Relaxed structures from a DFT study of a Si vacancy near the interface of pseudomorphic Si0.75Ge0.25 on Si(001)

They can include metastable forms and reference structures, such as a clean host or a free molecule. Learned potentials proposed many of the starting structures, and made any amorphous part.

A periodic cell (Ge30Si209), relaxed in r2SCAN:
239
Lattice="12.174 0 0 0 12.174 0 0 0 32.9198" pbc="T T T"
Si 7.921 0.609 0.679
Si 11.568 1.864 0.678
Si 3.042 3.043 0.702
Si 6.688 4.297 0.681
Ge 10.35 5.484 0.709
Si 1.834 6.693 0.702
Si 5.475 7.935 0.702
Ge 9.126 9.146 0.708
Ge 0.632 10.32 0.685
Si 4.271 11.574 0.706
Si 6.112 6.117 2.05
Ge 0.014 0.04 2.077
Si 3.659 1.225 2.07
Ge 7.32 2.454 2.073
Si 10.978 3.639 2.095
Si 2.411 4.858 2.056
Si 9.756 7.319 2.112
Si 1.236 8.491 2.1
Si 4.862 9.75 2.081
Si 8.481 10.99 2.083
Si 5.475 1.807 3.441
Ge 4.253 5.506 3.431
Si 7.919 6.715 3.432
Si 1.859 0.629 3.459
Si 9.177 3.031 3.468
Si 0.608 4.28 3.456
Si 11.587 7.905 3.468
Si 3.043 9.151 3.459
Si 6.678 10.364 3.454
Ge 10.315 11.582 3.494
Si 6.097 0.022 4.824
Ge 8.548 4.876 4.84
Si 0.003 6.085 4.847
Si 3.618 7.332 4.83
Si 7.303 8.524 4.781
Si 10.988 9.722 4.821
Si 2.462 10.996 4.811
Si 9.73 1.252 4.902
Ge 1.211 2.447 4.878
Ge 4.871 3.626 4.859
Si 7.89 0.646 6.223
Si 6.72 4.232 6.23
Si 1.823 6.694 6.21
Ge 5.485 7.897 6.194
Ge 9.149 9.088 6.188
Ge 0.63 10.383 6.226
Si 4.258 11.658 6.17
Si 11.54 1.836 6.292
Si 3.039 3.066 6.284
Si 10.386 5.471 6.252
Ge 4.869 9.83 7.546
Si 3.662 1.245 7.628
Si 7.308 2.441 7.629
Si 2.441 4.905 7.617
Si 6.102 6.03 7.569
Si 9.728 7.266 7.612
Si 1.216 8.502 7.575
Ge 8.54 10.969 7.603
Si 0.004 0.027 7.664
Si 10.963 3.672 7.659
Si 7.883 6.677 8.945
Si 1.852 0.619 9.008
Si 5.481 1.865 9.003
Si 9.118 3.062 9.015
Si 0.643 4.284 9.009
Si 4.297 5.474 8.96
Ge 11.562 7.926 9.003
Ge 3.039 9.132 8.976
Si 6.687 10.347 8.973
Si 10.355 11.578 9.032
Ge 6.97 8.409 10.343
Ge 6.094 -0.001 10.377
Si 9.716 1.23 10.371
Si 1.276 2.456 10.362
Si 4.895 3.694 10.382
Si 8.5 4.912 10.356
Si 0.152 6.129 10.385
Ge 4.038 7.391 10.38
Si 10.842 9.732 10.412
Si 2.374 10.939 10.376
Ge 11.593 1.808 11.737
Ge 10.382 5.568 11.72
Si 8.922 9.132 11.742
Si 7.905 0.699 11.783
Si 3.096 3.004 11.755
Si 6.64 4.505 11.774
Si 2.041 6.728 11.753
Si 0.558 10.307 11.754
Ge 4.279 11.337 11.792
Si 3.659 1.124 13.122
Si 7.28 2.59 13.102
Si 2.501 4.858 13.129
Si 9.665 7.375 13.122
Si 1.282 8.511 13.106
Si 8.477 10.998 13.133
Si 0.007 12.125 13.141
Ge 10.964 3.689 13.154
Si 5.975 6.425 13.19
Ge 5.021 9.297 13.196
Si 1.84 0.559 14.491
Ge 5.479 1.841 14.503
Si 9.086 3.108 14.51
Si 0.665 4.281 14.488
Si 4.267 5.518 14.543
Si 7.886 6.751 14.535
Ge 11.559 7.956 14.47
Si 10.337 11.554 14.482
Si 3.048 9.085 14.559
Si 6.722 10.334 14.557
Ge 9.71 1.234 15.867
Ge 1.243 2.426 15.875
Si 4.88 3.691 15.905
Si 8.496 4.908 15.891
Ge 0.012 6.084 15.902
Si 3.623 7.291 15.949
Si 7.35 8.553 15.945
Si 10.958 9.781 15.896
Si 2.455 10.944 15.886
Si 6.079 12.158 15.901
Si 7.885 0.599 17.276
Si 11.559 1.839 17.268
Si 3.074 3.067 17.276
Si 6.697 4.28 17.27
Si 10.32 5.48 17.27
Si 1.831 6.703 17.324
Si 5.486 7.929 17.263
Si 9.167 9.147 17.294
Si 0.619 10.364 17.252
Si 4.257 11.571 17.263
Si 0.004 0.014 18.623
Si 3.662 1.229 18.627
Si 7.301 2.443 18.626
Si 10.949 3.659 18.629
Si 6.088 6.105 18.633
Si 9.754 7.311 18.643
Si 1.213 8.546 18.642
Si 4.872 9.749 18.63
Si 8.529 10.968 18.644
Si 2.435 4.868 18.656
Si 1.829 0.626 19.986
Si 5.482 1.836 19.995
Si 9.128 3.046 19.992
Si 0.6 4.265 19.999
Si 4.266 5.49 20.001
Si 7.917 6.709 19.994
Si 11.572 7.924 20.007
Si 3.046 9.148 19.996
Si 6.698 10.355 19.995
Si 10.357 11.58 19.996
Si 6.092 0.01 21.355
Si 9.743 1.228 21.359
Si 1.215 2.442 21.358
Si 4.874 3.662 21.358
Si 8.524 4.878 21.351
Si 0.006 6.096 21.361
Si 3.653 7.318 21.357
Si 7.306 8.532 21.359
Si 10.957 9.752 21.36
Si 2.438 10.975 21.353
Si 7.917 0.616 22.718
Si 11.567 1.835 22.721
Si 3.044 3.055 22.715
Si 6.701 4.27 22.717
Si 10.35 5.487 22.715
Si 1.831 6.706 22.72
Si 5.48 7.924 22.717
Si 9.131 9.142 22.72
Si 0.612 10.362 22.716
Si 4.264 11.58 22.715
Si 0.002 0.01 24.081
Si 3.654 1.23 24.077
Si 7.309 2.443 24.078
Si 10.96 3.663 24.08
Si 2.439 4.88 24.079
Si 6.091 6.097 24.077
Si 9.742 7.313 24.077
Si 1.22 8.534 24.077
Si 4.872 9.752 24.076
Si 8.524 10.967 24.082
Si 1.829 0.622 25.439
Si 5.481 1.836 25.437
Si 9.134 3.052 25.44
Si 0.612 4.273 25.44
Si 4.266 5.487 25.438
Si 7.917 6.704 25.438
Si 11.568 7.924 25.438
Si 3.046 9.143 25.436
Si 6.696 10.358 25.439
Si 10.35 11.576 25.443
Si 6.088 0.01 26.8
Si 9.743 1.228 26.805
Si 1.222 2.448 26.801
Si 4.874 3.662 26.798
Si 8.523 4.877 26.8
Si 0.003 6.099 26.801
Si 3.656 7.316 26.795
Si 7.309 8.531 26.798
Si 10.96 9.749 26.801
Si 2.439 10.969 26.798
Si 7.912 0.618 28.161
Si 11.571 1.84 28.164
Si 3.05 3.055 28.161
Si 6.696 4.268 28.162
Si 10.349 5.485 28.16
Si 1.832 6.709 28.158
Si 5.482 7.92 28.155
Si 9.133 9.142 28.161
Si 0.615 10.358 28.159
Si 4.262 11.576 28.162
Si 0.009 0.011 29.519
Si 3.657 1.23 29.525
Si 7.302 2.442 29.525
Si 10.96 3.664 29.529
Si 2.442 4.884 29.519
Si 6.084 6.095 29.52
Si 9.738 7.312 29.518
Si 1.225 8.534 29.521
Si 4.876 9.745 29.515
Si 8.524 10.969 29.523
Si 1.833 0.618 30.884
Si 5.479 1.837 30.894
Si 9.129 3.05 30.883
Si 0.62 4.276 30.882
Si 4.261 5.49 30.89
Si 7.908 6.708 30.877
Si 11.568 7.918 30.87
Si 3.057 9.134 30.882
Si 6.695 10.359 30.881
Si 10.355 11.582 30.876
Si 9.746 1.228 32.248
Si 1.226 2.448 32.244
Si 8.502 4.878 32.231
Si 0.024 6.107 32.238
Si 7.28 8.526 32.237
Si 10.957 9.746 32.214
Si 2.475 10.969 32.233
Si 6.09 0.007 32.252
Si 4.863 3.664 32.256
Si 3.655 7.313 32.26

A periodic cell (Ge30Si209, charge -4), relaxed in r2SCAN:
239
Lattice="12.174 0 0 0 12.174 0 0 0 32.9198" pbc="T T T"
Si 7.924 0.603 0.702
Si 11.571 1.858 0.703
Si 3.046 3.034 0.721
Si 6.689 4.292 0.703
Ge 10.353 5.482 0.73
Si 1.837 6.686 0.721
Si 5.48 7.928 0.722
Ge 9.13 9.14 0.729
Ge 0.638 10.31 0.703
Si 4.278 11.566 0.729
Ge 0.028 0.031 2.103
Si 3.675 1.221 2.096
Ge 7.329 2.452 2.101
Si 10.986 3.64 2.122
Si 2.423 4.855 2.077
Si 6.126 6.114 2.077
Si 9.768 7.32 2.144
Si 1.246 8.483 2.127
Si 4.874 9.743 2.109
Si 8.489 10.986 2.11
Si 1.882 0.617 3.486
Si 5.487 1.806 3.48
Si 9.186 3.041 3.501
Si 0.621 4.282 3.479
Ge 4.268 5.502 3.459
Si 7.934 6.716 3.467
Si 11.602 7.907 3.507
Si 3.057 9.139 3.489
Si 6.693 10.355 3.489
Ge 10.326 11.578 3.523
Si 7.331 8.523 4.829
Si 2.486 10.98 4.846
Si 6.111 0.014 4.86
Si 9.754 1.259 4.921
Ge 1.237 2.444 4.893
Ge 4.894 3.634 4.903
Ge 8.566 4.887 4.891
Si 0.032 6.085 4.883
Si 3.639 7.325 4.869
Si 11.003 9.729 4.865
Si 7.918 0.651 6.241
Ge 5.511 7.888 6.239
Si 4.282 11.625 6.221
Si 11.57 1.846 6.311
Si 3.055 3.062 6.315
Si 6.734 4.261 6.294
Si 10.423 5.472 6.297
Si 1.85 6.69 6.255
Ge 9.179 9.084 6.251
Ge 0.648 10.395 6.269
Si 3.683 1.233 7.646
Si 7.34 2.444 7.645
Si 1.232 8.51 7.609
Ge 4.906 9.798 7.623
Ge 8.573 10.996 7.643
Si 0.051 0.07 7.705
Si 11.02 3.668 7.698
Si 2.464 4.89 7.665
Si 6.111 6.055 7.667
Si 9.785 7.252 7.68
Si 5.506 1.859 8.994
Si 9.167 3.041 9.021
Si 4.293 5.452 9.037
Si 7.95 6.651 9.008
Ge 3.025 9.152 9.016
Si 6.74 10.366 9.02
Si 1.884 0.702 9.076
Si 0.676 4.291 9.089
Ge 11.635 7.891 9.088
Si 10.412 11.597 9.057
Ge 6.14 0.034 10.398
Si 9.788 1.241 10.408
Si 4.894 3.626 10.412
Si 8.549 4.848 10.391
Ge 3.643 7.284 10.439
Ge 7.328 8.509 10.392
Si 10.974 9.767 10.431
Si 2.398 10.998 10.387
Si 1.396 2.549 10.508
Si 0.185 6.088 10.537
Si 6.717 4.277 11.748
Si 7.982 0.646 11.803
Ge 11.662 1.851 11.784
Ge 10.394 5.516 11.769
Si 5.509 7.843 11.788
Si 9.147 9.155 11.789
Si 0.618 10.356 11.782
Ge 4.237 11.57 11.781
Si 3.176 3.26 11.99
Si 2.012 6.567 12.041
Si 3.655 1.261 13.132
Si 7.367 2.481 13.133
Si 5.796 5.948 13.133
Si 1.222 8.513 13.103
Ge 11.157 3.735 13.246
Si 9.615 7.303 13.15
Ge 4.849 9.672 13.179
Si 8.524 10.966 13.155
Si 0.031 12.152 13.172
Si 3.357 5.177 13.872
Si 1.854 0.602 14.516
Ge 5.497 1.84 14.539
Si 9.18 3.108 14.52
Si 0.977 4.382 14.546
Si 7.721 6.633 14.452
Ge 11.512 7.916 14.495
Si 6.705 10.336 14.533
Si 10.354 11.556 14.51
Si 2.969 9.085 14.563
Si 4.656 3.773 15.69
Si 3.51 7.091 15.683
Ge 9.7 1.222 15.893
Ge 1.208 2.438 15.915
Si 8.432 4.88 15.867
Ge 12.15 6.046 15.93
Si 7.237 8.467 15.858
Si 10.909 9.749 15.902
Si 2.409 10.945 15.883
Si 6.067 12.135 15.902
Si 6.533 4.26 17.128
Si 5.339 7.819 17.114
Si 9.068 9.101 17.232
Si 7.85 0.586 17.277
Si 11.533 1.823 17.292
Si 3.075 3.026 17.269
Si 10.251 5.459 17.256
Si 1.821 6.717 17.277
Si 0.574 10.35 17.253
Si 4.226 11.541 17.253
Si 4.813 9.663 18.548
Si 3.634 1.197 18.626
Si 7.213 2.458 18.556
Si 10.896 3.65 18.625
Si 2.405 4.856 18.608
Si 6.021 6.071 18.552
Si 9.693 7.295 18.614
Si 1.186 8.526 18.627
Si 8.474 10.925 18.613
Si 12.138 12.162 18.631
Si 7.846 6.683 19.944
Si 6.633 10.301 19.943
Si 1.798 0.598 19.982
Si 5.45 1.811 19.981
Si 9.052 3.034 19.95
Si 0.571 4.258 19.968
Si 4.227 5.468 19.968
Si 11.527 7.906 19.974
Si 3.014 9.126 19.978
Si 10.304 11.542 19.977
Si 9.686 1.208 21.321
Si 1.179 2.43 21.334
Si 4.837 3.644 21.336
Si 8.471 4.863 21.32
Si 12.141 6.08 21.337
Si 3.621 7.293 21.336
Si 7.26 8.5 21.33
Si 10.919 9.724 21.345
Si 2.411 10.949 21.346
Si 6.055 12.143 21.321
Si 7.877 0.584 22.694
Si 11.523 1.817 22.688
Si 3.009 3.039 22.699
Si 6.662 4.251 22.702
Si 10.307 5.468 22.687
Si 1.796 6.689 22.701
Si 5.443 7.903 22.705
Si 9.09 9.114 22.699
Si 0.579 10.337 22.702
Si 4.236 11.561 22.705
Si 3.627 1.215 24.065
Si 7.276 2.419 24.058
Si 10.924 3.645 24.057
Si 2.407 4.864 24.066
Si 6.06 6.078 24.068
Si 9.71 7.291 24.063
Si 1.192 8.514 24.068
Si 4.846 9.733 24.068
Si 8.495 10.943 24.067
Si 12.145 12.169 24.06
Si 1.801 0.606 25.427
Si 5.455 1.82 25.431
Si 9.104 3.03 25.425
Si 0.58 4.255 25.426
Si 4.236 5.471 25.432
Si 7.89 6.685 25.433
Si 11.539 7.904 25.43
Si 3.021 9.127 25.432
Si 6.673 10.34 25.435
Si 10.325 11.557 25.429
Si 9.723 1.211 26.796
Si 1.2 2.434 26.793
Si 4.854 3.647 26.796
Si 8.503 4.857 26.794
Si 12.155 6.081 26.796
Si 3.636 7.302 26.794
Si 7.291 8.515 26.798
Si 10.941 9.734 26.794
Si 2.418 10.957 26.794
Si 6.069 12.17 26.797
Si 7.897 0.605 28.161
Si 11.553 1.825 28.161
Si 3.031 3.042 28.16
Si 6.68 4.253 28.164
Si 10.331 5.468 28.159
Si 1.813 6.694 28.159
Si 5.465 7.906 28.159
Si 9.118 9.128 28.163
Si 0.597 10.346 28.159
Si 4.245 11.564 28.164
Si 12.173 0.001 29.525
Si 3.647 1.221 29.531
Si 7.294 2.43 29.532
Si 10.95 3.65 29.534
Si 2.431 4.872 29.525
Si 6.075 6.082 29.527
Si 9.728 7.298 29.522
Si 1.215 8.524 29.526
Si 4.866 9.735 29.522
Si 8.516 10.958 29.53
Si 1.826 0.608 30.896
Si 5.472 1.827 30.905
Si 9.122 3.041 30.897
Si 0.612 4.263 30.893
Si 4.254 5.479 30.901
Si 7.901 6.697 30.888
Si 11.561 7.906 30.88
Si 3.05 9.124 30.893
Si 6.69 10.35 30.892
Si 10.349 11.573 30.889
Si 8.501 4.871 32.247
Si 10.959 9.736 32.226
Si 2.479 10.962 32.248
Si 6.093 -0.001 32.267
Si 9.748 1.22 32.266
Si 1.225 2.439 32.26
Si 4.863 3.656 32.272
Si 0.025 6.098 32.252
Si 3.657 7.306 32.276
Si 7.281 8.518 32.251

A periodic cell (Ge30Si209, charge -4), relaxed in r2SCAN:
239
Lattice="12.174 0 0 0 12.174 0 0 0 32.9198" pbc="T T T"
Si 7.911 0.613 0.698
Si 11.558 1.87 0.704
Si 3.033 3.047 0.721
Si 6.674 4.301 0.699
Ge 10.339 5.492 0.728
Si 1.824 6.7 0.723
Si 5.464 7.941 0.72
Ge 9.115 9.15 0.726
Ge 0.622 10.324 0.704
Si 4.262 11.581 0.728
Ge 0.003 0.044 2.107
Si 3.649 1.233 2.098
Ge 7.303 2.459 2.098
Si 10.963 3.651 2.122
Si 2.4 4.866 2.077
Si 6.099 6.124 2.069
Si 9.743 7.329 2.141
Si 1.223 8.497 2.129
Si 4.847 9.757 2.106
Si 8.464 10.995 2.107
Si 1.852 0.639 3.492
Si 5.457 1.824 3.48
Si 9.155 3.056 3.495
Si 0.595 4.302 3.48
Ge 4.24 5.523 3.458
Si 7.9 6.735 3.457
Si 11.572 7.923 3.503
Si 3.028 9.166 3.493
Si 6.659 10.38 3.484
Ge 10.293 11.594 3.523
Si 7.282 8.543 4.812
Si 6.072 0.034 4.866
Si 9.705 1.274 4.92
Ge 1.193 2.465 4.9
Ge 4.858 3.653 4.901
Ge 8.52 4.904 4.877
Si 12.169 6.104 4.883
Si 3.601 7.347 4.866
Si 10.966 9.742 4.863
Si 2.455 11.008 4.857
Ge 5.467 7.919 6.236
Ge 9.12 9.113 6.228
Si 4.247 11.658 6.24
Si 7.868 0.684 6.254
Si 11.511 1.865 6.307
Si 3.018 3.087 6.315
Si 6.692 4.289 6.294
Si 10.37 5.495 6.279
Si 1.811 6.72 6.256
Ge 0.61 10.415 6.268
Si 9.705 7.279 7.643
Si 1.201 8.539 7.62
Ge 4.867 9.823 7.635
Ge 8.524 11.016 7.635
Si 12.166 0.085 7.696
Si 3.646 1.275 7.666
Si 7.279 2.482 7.664
Si 10.925 3.686 7.684
Si 2.416 4.915 7.658
Si 6.06 6.085 7.66
Si 5.454 1.924 9.043
Si 0.595 4.298 9.028
Si 4.243 5.49 9.035
Si 7.89 6.684 9.004
Ge 11.537 7.95 9.024
Ge 2.997 9.181 9.048
Si 6.701 10.4 9.029
Si 1.829 0.707 9.056
Si 9.083 3.089 9.059
Si 10.354 11.621 9.054
Ge 6.103 0.074 10.405
Si 9.708 1.256 10.405
Si 8.411 4.899 10.439
Si 0.005 6.104 10.398
Ge 7.303 8.541 10.393
Si 10.939 9.801 10.43
Si 2.374 11.042 10.41
Si 1.269 2.544 10.45
Si 4.837 3.714 10.472
Ge 3.646 7.306 10.468
Si 7.919 0.691 11.832
Ge 11.58 1.827 11.771
Ge 10.303 5.534 11.751
Si 1.774 6.674 11.823
Si 5.516 7.908 11.833
Si 9.128 9.191 11.798
Si 0.599 10.368 11.784
Ge 4.213 11.652 11.807
Si 3.026 3.227 11.914
Si 6.591 4.407 11.898
Si 1.258 8.546 13.118
Si 3.594 1.325 13.187
Si 7.262 2.532 13.165
Ge 10.932 3.677 13.195
Si 9.701 7.36 13.157
Ge 4.853 9.748 13.186
Si 8.508 11.007 13.17
Si 0.01 12.152 13.176
Si 2.526 5.088 13.388
Si 5.891 6.196 13.391
Si 1.859 0.496 14.533
Si 0.649 4.25 14.506
Si 7.89 6.747 14.511
Ge 11.585 7.922 14.508
Si 3.122 8.798 14.533
Si 10.353 11.556 14.523
Ge 5.4 2.03 14.594
Si 9.066 3.099 14.552
Si 6.703 10.403 14.561
Si 3.95 6.406 15.258
Si 2.496 10.761 15.833
Si 6.05 0.066 15.907
Ge 9.714 1.229 15.905
Ge 1.256 2.386 15.906
Si 8.48 4.918 15.911
Ge 0.03 6.033 15.948
Si 7.308 8.542 15.914
Si 10.964 9.751 15.911
Si 4.76 4.001 15.96
Si 5.408 7.704 17.041
Si 2.069 6.571 17.077
Si 0.66 10.289 17.236
Si 4.259 11.481 17.231
Si 7.877 0.584 17.292
Si 11.577 1.801 17.295
Si 3.101 3.024 17.304
Si 6.68 4.259 17.29
Si 10.318 5.448 17.282
Si 9.145 9.118 17.261
Si 1.319 8.394 18.497
Si 4.878 9.577 18.487
Si 3.667 1.147 18.605
Si 7.306 2.421 18.631
Si 10.955 3.628 18.643
Si 2.431 4.837 18.633
Si 6.118 6.096 18.622
Si 9.753 7.287 18.629
Si 8.522 10.924 18.627
Si 0.027 12.118 18.61
Si 11.641 7.864 19.917
Si 3.071 9.074 19.922
Si 6.671 10.259 19.921
Si 1.842 0.57 19.978
Si 5.482 1.778 19.978
Si 9.134 3.007 19.998
Si 0.616 4.235 19.997
Si 4.282 5.448 19.969
Si 7.932 6.679 19.998
Si 10.366 11.525 19.973
Si 9.757 1.175 21.345
Si 1.226 2.398 21.342
Si 4.878 3.619 21.334
Si 0.011 6.064 21.344
Si 3.667 7.272 21.329
Si 7.317 8.496 21.348
Si 10.998 9.685 21.306
Si 2.458 10.899 21.309
Si 6.092 12.104 21.307
Si 8.534 4.844 21.351
Si 7.918 0.556 22.684
Si 11.578 1.794 22.71
Si 3.054 3.017 22.701
Si 6.703 4.227 22.703
Si 10.361 5.456 22.709
Si 1.842 6.673 22.7
Si 5.487 7.885 22.703
Si 9.161 9.102 22.688
Si 0.631 10.313 22.687
Si 4.271 11.526 22.688
Si 3.663 1.184 24.055
Si 7.314 2.392 24.052
Si 10.97 3.627 24.069
Si 2.444 4.845 24.064
Si 6.094 6.058 24.066
Si 9.748 7.281 24.069
Si 1.229 8.496 24.066
Si 4.881 9.711 24.065
Si 8.544 10.923 24.061
Si 0.017 12.138 24.062
Si 1.838 0.588 25.428
Si 5.487 1.8 25.423
Si 9.136 3.016 25.423
Si 0.619 4.244 25.434
Si 4.267 5.458 25.431
Si 7.919 6.675 25.431
Si 11.573 7.896 25.432
Si 3.052 9.114 25.431
Si 6.71 10.324 25.426
Si 10.362 11.546 25.431
Si 9.75 1.199 26.796
Si 1.227 2.418 26.794
Si 4.877 3.629 26.789
Si 8.524 4.844 26.79
Si 0.005 6.07 26.798
Si 3.657 7.287 26.794
Si 7.312 8.502 26.796
Si 10.964 9.722 26.798
Si 2.444 10.941 26.796
Si 6.096 12.152 26.792
Si 7.917 0.599 28.158
Si 11.573 1.821 28.162
Si 3.052 3.035 28.159
Si 6.696 4.247 28.159
Si 10.348 5.463 28.157
Si 1.83 6.69 28.161
Si 5.482 7.901 28.158
Si 9.134 9.123 28.162
Si 0.616 10.342 28.161
Si 4.267 11.557 28.162
Si 3.657 1.213 29.529
Si 7.303 2.424 29.528
Si 10.959 3.646 29.533
Si 2.439 4.865 29.524
Si 6.081 6.074 29.524
Si 9.735 7.292 29.521
Si 1.222 8.519 29.527
Si 4.873 9.729 29.522
Si 8.523 10.953 29.529
Si 0.007 12.171 29.526
Si 1.829 0.613 30.895
Si 5.476 1.83 30.902
Si 9.125 3.043 30.894
Si 0.615 4.268 30.893
Si 4.256 5.482 30.9
Si 7.902 6.699 30.886
Si 11.562 7.91 30.88
Si 3.051 9.129 30.893
Si 6.691 10.353 30.891
Si 10.351 11.577 30.888
Si 8.493 4.872 32.245
Si 7.272 8.519 32.248
Si 10.95 9.74 32.225
Si 2.47 10.966 32.248
Si 6.083 0.001 32.265
Si 9.74 1.224 32.265
Si 1.217 2.443 32.26
Si 4.855 3.657 32.269
Si 0.018 6.102 32.252
Si 3.647 7.309 32.274

A periodic cell (Ge30Si209, charge -4), relaxed in r2SCAN:
239
Lattice="12.174 0 0 0 12.174 0 0 0 32.9198" pbc="T T T"
Si 7.906 0.594 0.698
Si 11.553 1.848 0.706
Si 3.028 3.027 0.724
Si 6.67 4.281 0.699
Ge 10.332 5.465 0.729
Si 1.817 6.676 0.723
Si 5.461 7.92 0.716
Ge 9.113 9.129 0.723
Ge 0.62 10.302 0.704
Si 4.259 11.562 0.728
Ge 12.168 0.015 2.107
Si 3.639 1.207 2.099
Ge 7.292 2.435 2.099
Si 10.947 3.618 2.129
Si 2.385 4.84 2.081
Si 6.088 6.099 2.069
Si 9.73 7.3 2.137
Si 1.209 8.466 2.127
Si 4.839 9.729 2.101
Si 8.455 10.969 2.103
Si 1.842 0.603 3.492
Si 5.449 1.79 3.482
Si 9.14 3.013 3.508
Si 0.577 4.265 3.486
Ge 4.229 5.488 3.457
Si 7.89 6.7 3.456
Si 11.556 7.88 3.501
Si 3.019 9.123 3.483
Si 6.653 10.341 3.479
Ge 10.285 11.553 3.522
Si 7.268 8.502 4.814
Si 2.44 10.957 4.844
Si 9.687 1.217 4.929
Ge 1.171 2.422 4.903
Ge 4.841 3.615 4.902
Ge 8.502 4.866 4.878
Si 12.143 6.063 4.891
Si 3.586 7.307 4.866
Si 10.938 9.689 4.859
Si 6.065 12.164 4.86
Ge 5.455 7.866 6.236
Ge 9.098 9.057 6.244
Ge 0.59 10.351 6.242
Si 4.238 11.597 6.219
Si 7.857 0.601 6.269
Si 11.489 1.818 6.315
Si 2.997 3.039 6.313
Si 6.678 4.241 6.293
Si 10.34 5.455 6.295
Si 1.794 6.669 6.253
Si 3.628 1.204 7.634
Si 7.28 2.419 7.643
Si 1.174 8.485 7.61
Ge 4.855 9.771 7.629
Si 12.136 0.004 7.668
Si 10.895 3.643 7.693
Si 2.397 4.867 7.659
Si 6.044 6.034 7.666
Si 9.662 7.227 7.678
Ge 8.481 10.924 7.687
Si 1.802 0.616 9.004
Si 5.453 1.833 8.986
Si 0.567 4.26 9.03
Si 4.229 5.426 9.033
Ge 11.516 7.901 9.027
Ge 2.977 9.132 9.018
Si 9.052 3.043 9.073
Si 7.844 6.617 9.058
Si 6.654 10.269 9.101
Si 10.342 11.548 9.059
Ge 6.098 0.011 10.39
Si 9.711 1.202 10.386
Si 1.235 2.443 10.371
Si 4.876 3.611 10.402
Si 12.131 6.064 10.42
Ge 3.624 7.271 10.441
Si 2.35 10.976 10.392
Si 8.33 4.818 10.491
Ge 7.171 8.384 10.544
Si 10.897 9.727 10.453
Si 3.032 3.076 11.747
Si 7.941 0.616 11.799
Ge 11.578 1.802 11.755
Ge 10.239 5.5 11.766
Si 1.769 6.642 11.792
Si 9.07 9.103 11.825
Si 0.578 10.32 11.787
Ge 4.203 11.583 11.775
Si 6.486 4.351 11.964
Si 5.348 7.643 12.059
Si 3.64 1.272 13.14
Si 7.342 2.471 13.097
Si 2.751 4.973 13.121
Si 1.206 8.496 13.135
Ge 11.045 3.698 13.188
Si 9.513 7.265 13.213
Ge 4.842 9.697 13.173
Si 8.512 10.955 13.163
Si 0.016 12.139 13.163
Si 5.166 5.793 13.859
Si 0.842 4.335 14.444
Si 1.854 0.597 14.5
Ge 5.524 1.855 14.527
Si 9.135 3.108 14.518
Ge 11.476 7.915 14.494
Si 10.356 11.558 14.51
Si 7.604 6.606 14.55
Si 3.007 9.101 14.572
Si 6.712 10.337 14.553
Si 5.023 3.902 15.676
Si 3.869 7.217 15.688
Ge 9.756 1.25 15.884
Ge 1.306 2.48 15.868
Si 8.553 4.923 15.9
Ge 0.105 6.084 15.889
Si 7.337 8.512 15.909
Si 10.966 9.773 15.909
Si 2.449 10.964 15.883
Si 6.112 12.159 15.904
Si 3.225 3.17 17.135
Si 6.741 4.276 17.244
Si 10.399 5.481 17.25
Si 2.027 6.726 17.161
Si 5.489 7.958 17.239
Si 7.916 0.613 17.279
Si 11.62 1.866 17.264
Si 9.157 9.147 17.261
Si 0.638 10.373 17.252
Si 4.281 11.579 17.25
Si 3.722 1.299 18.543
Si 0.042 0.03 18.614
Si 7.336 2.459 18.621
Si 10.997 3.673 18.627
Si 2.514 4.902 18.57
Si 6.128 6.12 18.59
Si 9.794 7.316 18.607
Si 1.307 8.521 18.558
Si 4.899 9.763 18.624
Si 8.554 10.969 18.631
Si 1.893 0.665 19.933
Si 0.678 4.289 19.945
Si 11.641 7.925 19.94
Si 5.515 1.845 19.976
Si 9.168 3.057 19.982
Si 4.314 5.505 19.968
Si 7.953 6.715 19.964
Si 3.078 9.158 19.977
Si 6.726 10.367 19.988
Si 10.389 11.588 19.978
Si 6.12 0.02 21.344
Si 9.774 1.233 21.346
Si 1.261 2.463 21.322
Si 4.904 3.674 21.336
Si 8.554 4.888 21.334
Si 0.05 6.103 21.321
Si 3.688 7.324 21.335
Si 7.342 8.534 21.338
Si 11.008 9.747 21.317
Si 2.476 10.999 21.317
Si 7.946 0.624 22.706
Si 11.608 1.847 22.694
Si 3.079 3.062 22.7
Si 6.73 4.275 22.702
Si 10.39 5.494 22.687
Si 1.863 6.713 22.699
Si 5.513 7.926 22.702
Si 9.175 9.143 22.69
Si 0.649 10.377 22.685
Si 4.293 11.583 22.703
Si 0.028 0.016 24.061
Si 3.677 1.232 24.065
Si 7.331 2.446 24.069
Si 10.986 3.667 24.06
Si 2.46 4.883 24.065
Si 6.113 6.097 24.067
Si 9.771 7.314 24.058
Si 1.247 8.542 24.055
Si 4.896 9.75 24.063
Si 8.552 10.963 24.062
Si 1.85 0.62 25.43
Si 5.502 1.834 25.431
Si 9.158 3.054 25.429
Si 0.633 4.273 25.431
Si 4.285 5.486 25.431
Si 7.942 6.703 25.426
Si 11.593 7.928 25.424
Si 3.068 9.142 25.428
Si 6.723 10.355 25.427
Si 10.374 11.578 25.428
Si 6.102 0.002 26.794
Si 9.756 1.224 26.795
Si 1.233 2.443 26.796
Si 4.884 3.655 26.795
Si 8.537 4.872 26.794
Si 0.015 6.096 26.793
Si 3.666 7.31 26.792
Si 7.323 8.524 26.792
Si 10.974 9.746 26.792
Si 2.451 10.964 26.794
Si 7.925 0.612 28.158
Si 11.58 1.834 28.162
Si 3.058 3.049 28.162
Si 6.707 4.261 28.16
Si 10.361 5.48 28.157
Si 1.84 6.702 28.16
Si 5.493 7.913 28.155
Si 9.145 9.137 28.159
Si 0.624 10.353 28.159
Si 4.273 11.57 28.162
Si 0.009 0.003 29.525
Si 3.656 1.219 29.53
Si 7.303 2.43 29.528
Si 10.96 3.654 29.532
Si 2.44 4.872 29.525
Si 6.083 6.082 29.524
Si 9.738 7.301 29.521
Si 1.224 8.524 29.526
Si 4.876 9.734 29.519
Si 8.526 10.959 29.527
Si 1.83 0.608 30.896
Si 5.477 1.827 30.902
Si 9.127 3.04 30.893
Si 0.616 4.262 30.894
Si 4.258 5.478 30.9
Si 7.905 6.696 30.884
Si 11.565 7.905 30.881
Si 3.054 9.124 30.892
Si 6.694 10.349 30.889
Si 10.353 11.573 30.887
Si 8.487 4.861 32.243
Si 7.269 8.51 32.246
Si 10.947 9.73 32.224
Si 2.466 10.956 32.248
Si 9.735 1.214 32.264
Si 1.211 2.432 32.263
Si 4.849 3.647 32.27
Si 0.01 6.089 32.253
Si 3.641 7.298 32.274
Si 6.079 12.166 32.264
